Relaxed structures from a DFT study of an adlayer of CoCp on Al/Co-terminated CoAl(110)

They can include metastable forms and reference structures, such as a clean host or a free molecule. Learned potentials proposed many of the starting structures, and made any amorphous part.

A slab (Al32C5Co33H5, net moment 3.4 μB), relaxed in rev-vdW-DF2 with the first 32 atoms held:
75
Lattice="9.8332 0 0 -3.2777 9.2708 0 0 0 25" pbc="T T F"
Al 0 0 6
Co 2.458 0 6
Al 4.917 0 6
Co 7.375 0 6
Co -0.819 2.318 6
Al 1.639 2.318 6
Co 4.097 2.318 6
Al 6.555 2.318 6
Al -1.639 4.635 6
Co 0.819 4.635 6
Al 3.278 4.635 6
Co 5.736 4.635 6
Co -2.458 6.953 6
Al 0 6.953 6
Co 2.458 6.953 6
Al 4.917 6.953 6
Co 0.819 1.159 8.007
Al 3.278 1.159 8.007
Co 5.736 1.159 8.007
Al 8.194 1.159 8.007
Al 0 3.477 8.007
Co 2.458 3.477 8.007
Al 4.917 3.477 8.007
Co 7.375 3.477 8.007
Co -0.819 5.794 8.007
Al 1.639 5.794 8.007
Co 4.097 5.794 8.007
Al 6.555 5.794 8.007
Al -1.639 8.112 8.007
Co 0.819 8.112 8.007
Al 3.278 8.112 8.007
Co 5.736 8.112 8.007
Co 7.367 0.009 10.013
Al 9.831 0.002 10.019
Al 1.639 2.318 10.013
Co 4.108 2.313 10.013
Al 6.556 2.318 10.026
Co 9.003 2.322 10.014
Al -1.632 4.646 9.997
Co 0.819 4.638 9.996
Al 3.28 4.634 10.019
Co 5.744 4.626 10.014
Co -2.455 6.953 9.996
Al 0 6.953 10.021
Co 2.456 6.953 9.996
Al 4.917 6.953 10.013
Co -0.819 9.268 9.996
Al 1.631 9.259 9.994
Co 0.825 1.159 11.937
Co 2.454 3.477 11.937
Co -0.829 5.78 11.935
Co 4.096 5.799 11.937
Co 0.831 8.127 11.935
Co 5.738 8.108 11.937
Co 5.724 1.141 11.98
Co 7.385 3.49 11.983
Al 3.263 1.171 12.134
Al 0.015 3.466 12.133
Al 1.636 5.798 12.134
Al 6.54 5.804 12.132
Al -1.634 8.11 12.134
Al 3.294 8.102 12.134
Al 8.225 1.137 12.213
Al 4.886 3.498 12.216
Co 6.548 2.306 13.745
H 4.956 3.986 15.448
H 7.64 4.362 15.42
H 6.88 0.05 15.489
C 6.726 1.127 15.49
H 4.489 1.319 15.483
C 5.465 1.796 15.485
H 8.825 1.928 15.454
C 7.754 2.119 15.469
C 5.712 3.204 15.461
C 7.128 3.404 15.45

A slab (Al32C5Co33H5, net moment 3.4 μB), relaxed in rev-vdW-DF2 with the first 32 atoms held:
75
Lattice="9.8332 0 0 -3.2777 9.2708 0 0 0 25" pbc="T T F"
Al 0 0 6
Co 2.458 0 6
Al 4.917 0 6
Co 7.375 0 6
Co -0.819 2.318 6
Al 1.639 2.318 6
Co 4.097 2.318 6
Al 6.555 2.318 6
Al -1.639 4.635 6
Co 0.819 4.635 6
Al 3.278 4.635 6
Co 5.736 4.635 6
Co -2.458 6.953 6
Al 0 6.953 6
Co 2.458 6.953 6
Al 4.917 6.953 6
Co 0.819 1.159 8.007
Al 3.278 1.159 8.007
Co 5.736 1.159 8.007
Al 8.194 1.159 8.007
Al 0 3.477 8.007
Co 2.458 3.477 8.007
Al 4.917 3.477 8.007
Co 7.375 3.477 8.007
Co -0.819 5.794 8.007
Al 1.639 5.794 8.007
Co 4.097 5.794 8.007
Al 6.555 5.794 8.007
Al -1.639 8.112 8.007
Co 0.819 8.112 8.007
Al 3.278 8.112 8.007
Co 5.736 8.112 8.007
Al 4.924 0.011 9.996
Co 7.374 0.003 9.996
Al 1.639 2.318 10.013
Co 4.1 2.318 9.996
Al 6.555 2.318 10.021
Co 9.011 2.318 9.996
Co 0.811 4.644 10.014
Al 3.276 4.637 10.019
Co 5.737 4.633 9.996
Al 8.187 4.625 9.995
Co -2.447 6.948 10.013
Al 0 6.953 10.026
Co 2.447 6.958 10.014
Al 4.917 6.953 10.013
Al -3.276 9.269 10.019
Co -0.811 9.262 10.014
Co 5.726 1.144 11.935
Co 0.818 1.163 11.937
Co 2.46 3.472 11.937
Co 7.385 3.491 11.935
Co 4.102 5.794 11.937
Co 5.731 8.112 11.937
Co -0.831 5.779 11.982
Co 0.83 8.127 11.982
Al 3.262 1.169 12.133
Al 8.19 1.162 12.134
Al 0.016 3.467 12.133
Al 4.92 3.474 12.134
Al 6.54 5.806 12.134
Al 3.292 8.1 12.133
Al 1.669 5.772 12.216
Al -1.67 8.134 12.212
Co 0 6.951 13.745
H 1.915 5.644 15.443
H 1.835 8.353 15.447
H -0.638 4.735 15.452
C -0.33 5.777 15.468
C 1.017 6.258 15.457
H -2.288 6.88 15.479
C -1.201 6.909 15.484
C 0.976 7.687 15.465
C -0.395 8.088 15.482
H -0.763 9.112 15.476

A slab (Al32C5Co33H5, net moment 1.8 μB), relaxed in rev-vdW-DF2 with the first 32 atoms held:
75
Lattice="9.8332 0 0 -3.2777 9.2708 0 0 0 25" pbc="T T F"
Al 0 0 6
Co 2.458 0 6
Al 4.917 0 6
Co 7.375 0 6
Co -0.819 2.318 6
Al 1.639 2.318 6
Co 4.097 2.318 6
Al 6.555 2.318 6
Al -1.639 4.635 6
Co 0.819 4.635 6
Al 3.278 4.635 6
Co 5.736 4.635 6
Co -2.458 6.953 6
Al 0 6.953 6
Co 2.458 6.953 6
Al 4.917 6.953 6
Co 0.819 1.159 8.007
Al 3.278 1.159 8.007
Co 5.736 1.159 8.007
Al 8.194 1.159 8.007
Al 0 3.477 8.007
Co 2.458 3.477 8.007
Al 4.917 3.477 8.007
Co 7.375 3.477 8.007
Co -0.819 5.794 8.007
Al 1.639 5.794 8.007
Co 4.097 5.794 8.007
Al 6.555 5.794 8.007
Al -1.639 8.112 8.007
Co 0.819 8.112 8.007
Al 3.278 8.112 8.007
Co 5.736 8.112 8.007
Co 2.443 0.01 9.993
Al 9.829 0.002 10.034
Co -0.813 2.313 10
Al 1.636 2.321 10.034
Co 4.093 2.318 10
Al 6.555 2.317 10.035
Al -1.637 4.636 10.035
Co 0.825 4.645 9.992
Al 3.286 4.636 10.019
Co 5.752 4.624 10.015
Al 4.919 6.946 10.02
Co -2.46 6.957 10.001
Al 0.002 6.965 10.003
Co 2.462 6.95 9.99
Al 1.627 9.264 10.002
Co 4.089 9.261 9.99
Co 5.658 1.126 11.929
Co 2.486 3.496 11.949
Co -0.814 5.875 11.93
Co 0.799 8.127 11.936
Co 0.77 1.195 12.039
Co 7.414 3.452 11.996
Co 4.108 5.786 11.95
Co 5.727 8.082 11.95
Al 8.062 1.083 12.073
Al 3.239 1.156 12.125
Al 4.936 3.468 12.139
Al 0.029 3.622 12.086
Al 1.655 5.831 12.129
Al 6.57 5.781 12.137
Al -1.649 8.149 12.126
Al 3.249 8.084 12.13
Co -0.494 2.068 13.739
H 7.16 1.133 15.33
H 7.681 3.788 15.319
C 9.397 0.895 15.44
C 8.145 1.591 15.377
C 8.419 2.993 15.38
C 0.003 3.168 15.424
H 0.529 4.12 15.425
H 6.247 9.086 15.442
H 1.677 1.662 15.506
C 0.611 1.868 15.464

A slab (Al32C5Co33H5), relaxed in rev-vdW-DF2 with the first 32 atoms held:
75
Lattice="9.8332 0 0 -3.2777 9.2708 0 0 0 25" pbc="T T F"
Al 0 0 6
Co 2.458 0 6
Al 4.917 0 6
Co 7.375 0 6
Co -0.819 2.318 6
Al 1.639 2.318 6
Co 4.097 2.318 6
Al 6.555 2.318 6
Al -1.639 4.635 6
Co 0.819 4.635 6
Al 3.278 4.635 6
Co 5.736 4.635 6
Co -2.458 6.953 6
Al 0 6.953 6
Co 2.458 6.953 6
Al 4.917 6.953 6
Co 0.819 1.159 8.007
Al 3.278 1.159 8.007
Co 5.736 1.159 8.007
Al 8.194 1.159 8.007
Al 0 3.477 8.007
Co 2.458 3.477 8.007
Al 4.917 3.477 8.007
Co 7.375 3.477 8.007
Co -0.819 5.794 8.007
Al 1.639 5.794 8.007
Co 4.097 5.794 8.007
Al 6.555 5.794 8.007
Al -1.639 8.112 8.007
Co 0.819 8.112 8.007
Al 3.278 8.112 8.007
Co 5.736 8.112 8.007
Al 0.001 0.013 10.002
Co 7.372 0.004 10
Al 1.627 2.312 10.002
Co 4.089 2.308 9.991
Al 6.552 2.321 10.037
Co 8.999 2.328 9.992
Co 0.814 4.636 10
Al 3.277 4.635 10.035
Co 5.74 4.632 10
Al 8.19 4.638 10.037
Co 2.473 6.942 10.015
Co -2.452 6.965 9.989
Al 0.007 6.953 10.019
Al 4.916 6.954 10.035
Co -0.817 9.269 9.99
Al 1.641 9.264 10.018
Co 5.721 1.125 11.949
Co 0.795 1.175 11.936
Co 2.38 3.445 11.93
Co 0.829 8.106 11.949
Co 5.739 8.198 11.93
Co 7.322 3.513 12.034
Co -0.793 5.819 11.951
Co 4.134 5.766 11.997
Al 3.245 1.133 12.129
Al 8.179 1.201 12.124
Al 4.786 3.398 12.079
Al -0.044 3.476 12.124
Al 1.656 5.787 12.138
Al 6.584 5.947 12.071
Al 3.291 8.097 12.139
Al -1.625 8.151 12.13
Co 6.064 4.415 13.734
H 3.945 5.546 15.293
H 6.364 6.757 15.328
H 4.341 2.874 15.388
C 5.118 3.635 15.399
C 7.192 4.664 15.441
C 4.908 5.047 15.362
C 6.185 5.685 15.369
H 7.015 2.423 15.497
C 6.534 3.396 15.456
H -1.567 4.83 15.455

A slab (Al32C10Co34H10, net moment 6.4 μB), relaxed in rev-vdW-DF2 with the first 32 atoms held:
86
Lattice="9.8332 0 0 -3.2777 9.2708 0 0 0 25" pbc="T T F"
Al 0 0 6
Co 2.458 0 6
Al 4.917 0 6
Co 7.375 0 6
Co -0.819 2.318 6
Al 1.639 2.318 6
Co 4.097 2.318 6
Al 6.555 2.318 6
Al -1.639 4.635 6
Co 0.819 4.635 6
Al 3.278 4.635 6
Co 5.736 4.635 6
Co -2.458 6.953 6
Al 0 6.953 6
Co 2.458 6.953 6
Al 4.917 6.953 6
Co 0.819 1.159 8.007
Al 3.278 1.159 8.007
Co 5.736 1.159 8.007
Al 8.194 1.159 8.007
Al 0 3.477 8.007
Co 2.458 3.477 8.007
Al 4.917 3.477 8.007
Co 7.375 3.477 8.007
Co -0.819 5.794 8.007
Al 1.639 5.794 8.007
Co 4.097 5.794 8.007
Al 6.555 5.794 8.007
Al -1.639 8.112 8.007
Co 0.819 8.112 8.007
Al 3.278 8.112 8.007
Co 5.736 8.112 8.007
Al 0 0 10.017
Al 4.917 0 9.976
Co 7.366 0.011 10.011
Al 1.641 2.321 10.007
Co 4.111 2.313 10.013
Al 6.556 2.319 10.029
Co 9.001 2.323 10.01
Al -1.639 4.635 9.976
Co 0.811 4.647 10.013
Al 3.278 4.635 10.021
Co 5.744 4.624 10.012
Co -2.445 6.948 10.011
Al 0.001 6.954 10.029
Co 2.445 6.957 10.012
Al 4.915 6.951 10.006
Co -0.81 9.261 10.01
Co 0.826 1.168 11.926
Co 2.458 3.476 11.936
Co 4.097 5.794 11.935
Co 5.73 8.104 11.926
Co 5.717 1.133 11.977
Co 7.394 3.506 11.982
Co -0.837 5.768 11.977
Co 0.841 8.14 11.982
Al 3.25 1.18 12.127
Al 0.029 3.457 12.127
Al 6.524 5.812 12.123
Al 3.305 8.089 12.123
Al 8.229 1.136 12.193
Al 4.897 3.493 12.221
Al 1.66 5.781 12.221
Al -1.672 8.138 12.192
Co 6.605 2.287 13.733
Co -0.046 6.99 13.733
H 8.497 0.761 15.292
H 7.83 5.57 15.267
H -2.115 8.266 15.291
H 2.641 9.239 15.267
C 6.263 0.992 15.372
C 7.628 1.411 15.374
C -1.154 6.236 15.372
C -1.213 7.663 15.373
H 4.355 2.183 15.519
C 5.442 2.154 15.503
C 7.65 2.833 15.499
H 8.544 3.447 15.523
H 0.605 4.834 15.519
C 0.216 5.849 15.503
C 0.12 8.157 15.499
H 0.401 9.205 15.523
C 6.3 3.292 15.582
C 1.003 7.037 15.582
H 5.968 4.323 15.675
H 2.086 7.068 15.675

A slab (Al32C10Co34H10, net moment 6.4 μB), relaxed in rev-vdW-DF2 with the first 32 atoms held:
86
Lattice="9.8332 0 0 -3.2777 9.2708 0 0 0 25" pbc="T T F"
Al 0 0 6
Co 2.458 0 6
Al 4.917 0 6
Co 7.375 0 6
Co -0.819 2.318 6
Al 1.639 2.318 6
Co 4.097 2.318 6
Al 6.555 2.318 6
Al -1.639 4.635 6
Co 0.819 4.635 6
Al 3.278 4.635 6
Co 5.736 4.635 6
Co -2.458 6.953 6
Al 0 6.953 6
Co 2.458 6.953 6
Al 4.917 6.953 6
Co 0.819 1.159 8.007
Al 3.278 1.159 8.007
Co 5.736 1.159 8.007
Al 8.194 1.159 8.007
Al 0 3.477 8.007
Co 2.458 3.477 8.007
Al 4.917 3.477 8.007
Co 7.375 3.477 8.007
Co -0.819 5.794 8.007
Al 1.639 5.794 8.007
Co 4.097 5.794 8.007
Al 6.555 5.794 8.007
Al -1.639 8.112 8.007
Co 0.819 8.112 8.007
Al 3.278 8.112 8.007
Co 5.736 8.112 8.007
Al 0.001 0.001 9.976
Co 2.45 0.01 10.01
Al 4.917 0 10.017
Co -0.806 2.314 10.011
Al 1.638 2.317 10.029
Co 4.084 2.323 10.011
Al 6.558 2.321 10.006
Al -1.638 4.636 10.021
Co 0.829 4.624 10.013
Al 3.279 4.637 9.976
Co 5.728 4.647 10.011
Co 2.471 6.948 10.01
Al -0.002 6.95 10.007
Al 4.916 6.952 10.029
Co 7.361 6.958 10.013
Co 4.107 9.261 10.011
Co 5.742 1.168 11.926
Co 7.376 3.478 11.935
Co -0.819 5.795 11.937
Co 0.814 8.104 11.926
Co 0.8 1.133 11.984
Co 2.477 3.504 11.975
Co 4.079 5.767 11.984
Co 5.756 8.138 11.975
Al 8.168 1.183 12.121
Al 4.949 3.46 12.121
Al 1.611 5.815 12.127
Al -1.61 8.092 12.127
Al 3.311 1.134 12.193
Al -0.021 3.49 12.221
Al 6.576 5.779 12.221
Al 3.243 8.134 12.193
Co 1.687 2.287 13.735
Co 4.871 6.989 13.735
H 8.852 0.069 15.212
H 3.672 3.73 15.211
H 3.765 1.035 15.301
C 2.819 3.073 15.343
C 5.236 8.317 15.343
H 3 8.534 15.299
C 2.868 1.646 15.379
C 3.874 7.891 15.378
C 1.534 1.165 15.533
C 1.454 3.473 15.48
H 1.073 4.491 15.474
C 3.862 6.472 15.532
H 7.153 7.139 15.475
C 6.065 7.162 15.481
H 1.244 0.121 15.591
C 0.66 2.293 15.598
H 2.972 5.853 15.589
C 5.216 6.021 15.598
H -0.422 2.27 15.706
H 5.553 4.993 15.707

A slab (Al32C10Co34H10, net moment 6.4 μB), relaxed in rev-vdW-DF2 with the first 32 atoms held:
86
Lattice="9.8332 0 0 -3.2777 9.2708 0 0 0 25" pbc="T T F"
Al 0 0 6
Co 2.458 0 6
Al 4.917 0 6
Co 7.375 0 6
Co -0.819 2.318 6
Al 1.639 2.318 6
Co 4.097 2.318 6
Al 6.555 2.318 6
Al -1.639 4.635 6
Co 0.819 4.635 6
Al 3.278 4.635 6
Co 5.736 4.635 6
Co -2.458 6.953 6
Al 0 6.953 6
Co 2.458 6.953 6
Al 4.917 6.953 6
Co 0.819 1.159 8.007
Al 3.278 1.159 8.007
Co 5.736 1.159 8.007
Al 8.194 1.159 8.007
Al 0 3.477 8.007
Co 2.458 3.477 8.007
Al 4.917 3.477 8.007
Co 7.375 3.477 8.007
Co -0.819 5.794 8.007
Al 1.639 5.794 8.007
Co 4.097 5.794 8.007
Al 6.555 5.794 8.007
Al -1.639 8.112 8.007
Co 0.819 8.112 8.007
Al 3.278 8.112 8.007
Co 5.736 8.112 8.007
Al 0 0 10.017
Al 4.917 0.001 9.976
Co 7.366 0.01 10.01
Al 1.641 2.321 10.006
Co 4.111 2.314 10.012
Al 6.555 2.317 10.029
Co 9.001 2.324 10.011
Al -1.638 4.637 9.976
Co 0.812 4.647 10.012
Al 3.278 4.636 10.021
Co 5.745 4.624 10.013
Co -2.446 6.948 10.01
Al 0 6.952 10.029
Co 2.445 6.958 10.013
Al 4.915 6.951 10.007
Co -0.81 9.261 10.011
Co 0.826 1.168 11.926
Co 2.459 3.478 11.935
Co 4.098 5.795 11.936
Co 5.73 8.104 11.926
Co 5.716 1.132 11.983
Co 7.394 3.505 11.976
Co -0.838 5.767 11.983
Co 0.84 8.139 11.976
Al 3.251 1.183 12.123
Al 0.032 3.459 12.123
Al 6.527 5.815 12.127
Al 3.306 8.092 12.127
Al 8.228 1.134 12.192
Al 4.895 3.491 12.221
Al 1.659 5.779 12.221
Al -1.673 8.135 12.193
Co 6.605 2.286 13.733
Co -0.046 6.99 13.733
H 3.904 0.047 15.265
H 8.667 1 15.291
H -1.257 3.696 15.265
H -1.946 8.505 15.291
C 7.77 1.61 15.373
C 7.721 3.037 15.37
C -1.072 7.862 15.374
C 0.29 8.291 15.37
H 6.144 0.08 15.524
C 6.433 1.125 15.501
C 6.354 3.434 15.502
H 5.972 4.452 15.516
H -1.973 5.819 15.524
C -1.083 6.441 15.501
C 1.119 7.135 15.502
H 2.207 7.114 15.517
C 5.559 2.252 15.583
C 0.27 5.992 15.583
H 4.476 2.228 15.678
H 0.609 4.962 15.678

A slab (Al32C10Co34H10, net moment 6.1 μB), relaxed in rev-vdW-DF2 with the first 32 atoms held:
86
Lattice="9.8332 0 0 -3.2777 9.2708 0 0 0 25" pbc="T T F"
Al 0 0 6
Co 2.458 0 6
Al 4.917 0 6
Co 7.375 0 6
Co -0.819 2.318 6
Al 1.639 2.318 6
Co 4.097 2.318 6
Al 6.555 2.318 6
Al -1.639 4.635 6
Co 0.819 4.635 6
Al 3.278 4.635 6
Co 5.736 4.635 6
Co -2.458 6.953 6
Al 0 6.953 6
Co 2.458 6.953 6
Al 4.917 6.953 6
Co 0.819 1.159 8.007
Al 3.278 1.159 8.007
Co 5.736 1.159 8.007
Al 8.194 1.159 8.007
Al 0 3.477 8.007
Co 2.458 3.477 8.007
Al 4.917 3.477 8.007
Co 7.375 3.477 8.007
Co -0.819 5.794 8.007
Al 1.639 5.794 8.007
Co 4.097 5.794 8.007
Al 6.555 5.794 8.007
Al -1.639 8.112 8.007
Co 0.819 8.112 8.007
Al 3.278 8.112 8.007
Co 5.736 8.112 8.007
Co 2.458 -0.001 9.993
Al 4.913 0.001 9.998
Co 7.368 0.006 10.008
Al 1.639 2.311 9.992
Co 4.101 2.323 10.03
Al 6.547 2.321 10.032
Co 9.003 2.321 10.004
Al -1.639 4.643 9.991
Co 0.83 4.632 10.004
Al 3.286 4.632 10.033
Co 5.732 4.63 10.03
Co 2.465 6.947 10.007
Co -2.459 6.955 9.993
Al -0.003 6.957 10.015
Al 4.92 6.952 10
Al -3.276 9.268 10.015
Co 0.851 1.173 11.92
Co -0.853 5.78 11.919
Co 0.824 8.146 11.924
Co 5.731 8.08 11.925
Co 5.735 1.166 12.007
Co 2.463 3.467 11.99
Co 7.37 3.488 11.987
Co 4.096 5.786 12.009
Al 8.254 1.118 12.138
Al 3.285 1.164 12.136
Al 0 3.476 12.092
Al 1.577 5.837 12.131
Al 6.546 5.791 12.136
Al -1.639 8.112 12.126
Al 3.278 8.112 12.115
Al 4.915 3.477 12.39
Co 6.786 2.194 13.786
Co 3.032 4.768 13.79
H 9.301 1.283 14.92
H 0.479 5.634 14.875
C 8.305 1.64 15.181
C 1.48 5.311 15.156
H 2.596 7.247 15.204
H 1.288 3.078 15.348
H -1.274 3.87 15.324
C 2.606 6.168 15.337
H 3.853 9.009 15.261
C 7.152 0.819 15.367
C 7.917 2.997 15.395
C 1.904 3.97 15.407
C 6.053 1.664 15.7
C 6.528 3.012 15.721
C 3.725 5.363 15.706
C 3.287 4.005 15.754
H 5.037 1.326 15.889
H 5.949 3.902 15.938
H 4.728 5.733 15.903
H 3.886 3.139 16.009

A slab (Al32C15Co35H15, net moment 7.1 μB), relaxed in rev-vdW-DF2 with the first 32 atoms held:
97
Lattice="9.8332 0 0 -3.2777 9.2708 0 0 0 25" pbc="T T F"
Al 0 0 6
Co 2.458 0 6
Al 4.917 0 6
Co 7.375 0 6
Co -0.819 2.318 6
Al 1.639 2.318 6
Co 4.097 2.318 6
Al 6.555 2.318 6
Al -1.639 4.635 6
Co 0.819 4.635 6
Al 3.278 4.635 6
Co 5.736 4.635 6
Co -2.458 6.953 6
Al 0 6.953 6
Co 2.458 6.953 6
Al 4.917 6.953 6
Co 0.819 1.159 8.007
Al 3.278 1.159 8.007
Co 5.736 1.159 8.007
Al 8.194 1.159 8.007
Al 0 3.477 8.007
Co 2.458 3.477 8.007
Al 4.917 3.477 8.007
Co 7.375 3.477 8.007
Co -0.819 5.794 8.007
Al 1.639 5.794 8.007
Co 4.097 5.794 8.007
Al 6.555 5.794 8.007
Al -1.639 8.112 8.007
Co 0.819 8.112 8.007
Al 3.278 8.112 8.007
Co 5.736 8.112 8.007
Co 2.464 0.015 9.966
Al 1.637 2.328 9.968
Co 4.102 2.322 10.016
Al 6.548 2.318 10.028
Co 8.996 2.325 10.003
Co 0.813 4.645 10.007
Al 3.282 4.63 10.026
Co 5.733 4.629 10.037
Al 8.184 4.643 10.027
Co -2.454 6.945 9.994
Co 2.461 6.943 10.009
Al 4.922 6.945 10.037
Al -0.007 6.954 10.027
Al 1.637 9.259 9.975
Co 4.104 9.264 10.026
Al 6.55 9.27 10.021
Co 0.838 1.259 11.889
Co 0.855 8.162 11.918
Co 5.714 1.12 11.964
Co 7.342 3.433 12.014
Co 2.438 3.47 11.974
Co 4.034 5.74 12.029
Co 5.773 8.073 11.986
Al -1.597 8.267 11.992
Al 3.288 1.196 12.098
Al -0.03 3.511 12.076
Co -0.905 5.832 12.05
Al 1.566 5.836 12.117
Al 3.301 8.091 12.117
Al 8.25 1.118 12.154
Al 6.449 5.72 12.176
Al 4.88 3.444 12.373
Co 6.63 2.061 13.778
Co 2.947 4.697 13.826
Co -2.068 6.91 13.769
H 0.317 5.517 14.56
H 1.183 0.359 14.673
H 5.45 8.166 14.824
C 1.255 5.183 14.998
C -2.182 8.6 15.018
H 1.016 2.95 15.076
C 6.445 7.834 15.103
H 9.018 1.251 15.222
C 7.992 1.586 15.344
C 1.625 3.83 15.266
H 2.36 7.107 15.31
C 6.84 0.747 15.435
H 8.192 3.819 15.382
C 2.338 6.023 15.394
C -1.099 7.769 15.434
H 3.554 8.933 15.377
C 7.559 2.941 15.452
H -0.05 8.058 15.465
C 5.696 1.579 15.604
C 6.142 2.936 15.622
C 6.79 6.531 15.572
H 4.668 1.231 15.677
H 5.506 3.807 15.702
H 6.105 5.707 15.722
C 2.932 3.837 15.829
C -1.634 6.493 15.785
C 3.37 5.191 15.911
H 3.477 2.963 16.167
H -1.07 5.662 16.199
H 4.299 5.544 16.345

A slab (Al32C15Co35H15, net moment 8.4 μB), relaxed in rev-vdW-DF2 with the first 32 atoms held:
97
Lattice="9.8332 0 0 -3.2777 9.2708 0 0 0 25" pbc="T T F"
Al 0 0 6
Co 2.458 0 6
Al 4.917 0 6
Co 7.375 0 6
Co -0.819 2.318 6
Al 1.639 2.318 6
Co 4.097 2.318 6
Al 6.555 2.318 6
Al -1.639 4.635 6
Co 0.819 4.635 6
Al 3.278 4.635 6
Co 5.736 4.635 6
Co -2.458 6.953 6
Al 0 6.953 6
Co 2.458 6.953 6
Al 4.917 6.953 6
Co 0.819 1.159 8.007
Al 3.278 1.159 8.007
Co 5.736 1.159 8.007
Al 8.194 1.159 8.007
Al 0 3.477 8.007
Co 2.458 3.477 8.007
Al 4.917 3.477 8.007
Co 7.375 3.477 8.007
Co -0.819 5.794 8.007
Al 1.639 5.794 8.007
Co 4.097 5.794 8.007
Al 6.555 5.794 8.007
Al -1.639 8.112 8.007
Co 0.819 8.112 8.007
Al 3.278 8.112 8.007
Co 5.736 8.112 8.007
Al 0.002 0.006 10.008
Co 2.465 0.009 10.018
Al 4.92 0.004 10.029
Co -0.81 2.31 10
Al 1.643 2.313 10.038
Co 4.09 2.313 10.029
Al 6.55 2.31 9.978
Co 0.833 4.625 10
Al 3.281 4.638 10.014
Co 5.724 4.641 9.999
Al 8.193 4.633 10.002
Al 0.002 6.955 9.96
Co 2.464 6.961 10.02
Al 4.911 6.955 10.036
Co 7.361 6.963 9.998
Co 4.096 9.264 10.028
Co 7.328 3.413 11.886
Co -0.773 5.859 11.873
Co 0.816 1.175 12.027
Co 5.731 1.153 11.997
Co 2.449 3.47 12.018
Co 4.12 5.801 12.031
Co 0.81 8.097 11.958
Co 5.738 8.111 12.008
Al 8.19 1.151 12.126
Al -0.082 3.528 12.091
Al 4.905 3.469 12.123
Al 6.631 5.736 12.078
Al 1.659 5.802 12.092
Al -1.637 8.136 12.085
Al 3.243 1.177 12.317
Al 3.312 8.086 12.308
Co 1.301 2.579 13.828
Co 5.305 6.749 13.82
Co 1.606 9.2 13.778
H -0.645 4.625 14.517
H -1.756 6.229 14.498
C 0.056 3.925 14.959
H 6.29 4.255 14.977
C 7.098 6.346 14.959
H 1.966 5.105 15.066
C 6.152 5.309 15.214
H 8.623 2.102 15.252
C 1.429 4.18 15.261
H -2.829 8.558 15.3
H 2.685 0.616 15.392
C -0.245 2.592 15.362
H 2.834 7.206 15.367
H 0.142 7.297 15.359
C 6.536 7.582 15.39
C 2.232 8.103 15.44
C 0.81 8.152 15.416
C 6.003 0.177 15.513
C 3.699 0.25 15.461
H 7.047 0.477 15.513
C 4.882 1.055 15.529
H 4.925 2.141 15.546
C 5.008 5.907 15.818
C 0.929 2.034 15.936
C 1.965 3.01 15.868
C 5.256 7.305 15.943
H 2.978 2.892 16.24
H 4.119 5.38 16.156
H 1.002 1.052 16.395
H 4.603 8.025 16.419

A slab (Al32C15Co35H15, net moment 8.4 μB), relaxed in rev-vdW-DF2 with the first 32 atoms held:
97
Lattice="9.8332 0 0 -3.2777 9.2708 0 0 0 25" pbc="T T F"
Al 0 0 6
Co 2.458 0 6
Al 4.917 0 6
Co 7.375 0 6
Co -0.819 2.318 6
Al 1.639 2.318 6
Co 4.097 2.318 6
Al 6.555 2.318 6
Al -1.639 4.635 6
Co 0.819 4.635 6
Al 3.278 4.635 6
Co 5.736 4.635 6
Co -2.458 6.953 6
Al 0 6.953 6
Co 2.458 6.953 6
Al 4.917 6.953 6
Co 0.819 1.159 8.007
Al 3.278 1.159 8.007
Co 5.736 1.159 8.007
Al 8.194 1.159 8.007
Al 0 3.477 8.007
Co 2.458 3.477 8.007
Al 4.917 3.477 8.007
Co 7.375 3.477 8.007
Co -0.819 5.794 8.007
Al 1.639 5.794 8.007
Co 4.097 5.794 8.007
Al 6.555 5.794 8.007
Al -1.639 8.112 8.007
Co 0.819 8.112 8.007
Al 3.278 8.112 8.007
Co 5.736 8.112 8.007
Al 0.001 0.004 10.015
Co 2.464 0.008 10.02
Al 4.92 0.004 10.029
Co -0.81 2.308 9.999
Al 1.642 2.312 10.036
Co 4.091 2.314 10.028
Al 6.55 2.309 9.979
Co 0.834 4.626 9.998
Al 3.283 4.639 10.007
Co 5.726 4.641 10
Al 8.193 4.633 10.002
Al 0.001 6.955 9.96
Co 2.465 6.962 10.018
Al 4.911 6.955 10.038
Co 7.36 6.962 10
Co 4.096 9.263 10.029
Co 7.332 3.411 11.887
Co -0.773 5.86 11.873
Co 0.819 1.183 12.032
Co 5.733 1.151 11.996
Co 2.458 3.478 12.008
Co 4.114 5.795 12.027
Co 0.81 8.098 11.958
Co 5.734 8.101 12.019
Al 8.191 1.145 12.123
Al -0.079 3.528 12.079
Al 4.912 3.469 12.126
Al 6.632 5.734 12.092
Al 1.661 5.804 12.086
Al -1.638 8.133 12.092
Al 3.243 1.183 12.306
Al 3.307 8.085 12.318
Co 1.319 2.616 13.821
Co 5.273 6.723 13.829
Co 1.582 9.213 13.778
H -0.119 5.044 14.496
H 7.845 5.558 14.521
H 8.48 2.688 14.996
C 0.331 4.167 14.957
C 6.953 5.993 14.961
H -2.394 8.185 15.061
C -0.315 2.924 15.225
H 5.648 4.199 15.263
H 2.443 4.843 15.281
C 6.743 7.374 15.259
C 3.62 0.177 15.438
H 2.574 0.449 15.364
C 1.688 4.067 15.38
C 5.793 5.271 15.368
H 0.274 7.208 15.367
H 2.96 7.374 15.397
C 0.859 8.123 15.421
C 5.925 0.322 15.526
H 6.935 0.722 15.54
C 4.725 1.089 15.506
H 4.663 2.173 15.5
C 2.28 8.21 15.464
C 0.643 2.06 15.828
C 1.872 2.774 15.94
C 4.881 6.199 15.939
C 5.461 7.498 15.866
H 0.456 1.045 16.174
H 5.017 8.418 16.235
H 2.777 2.41 16.411
H 3.93 5.945 16.4
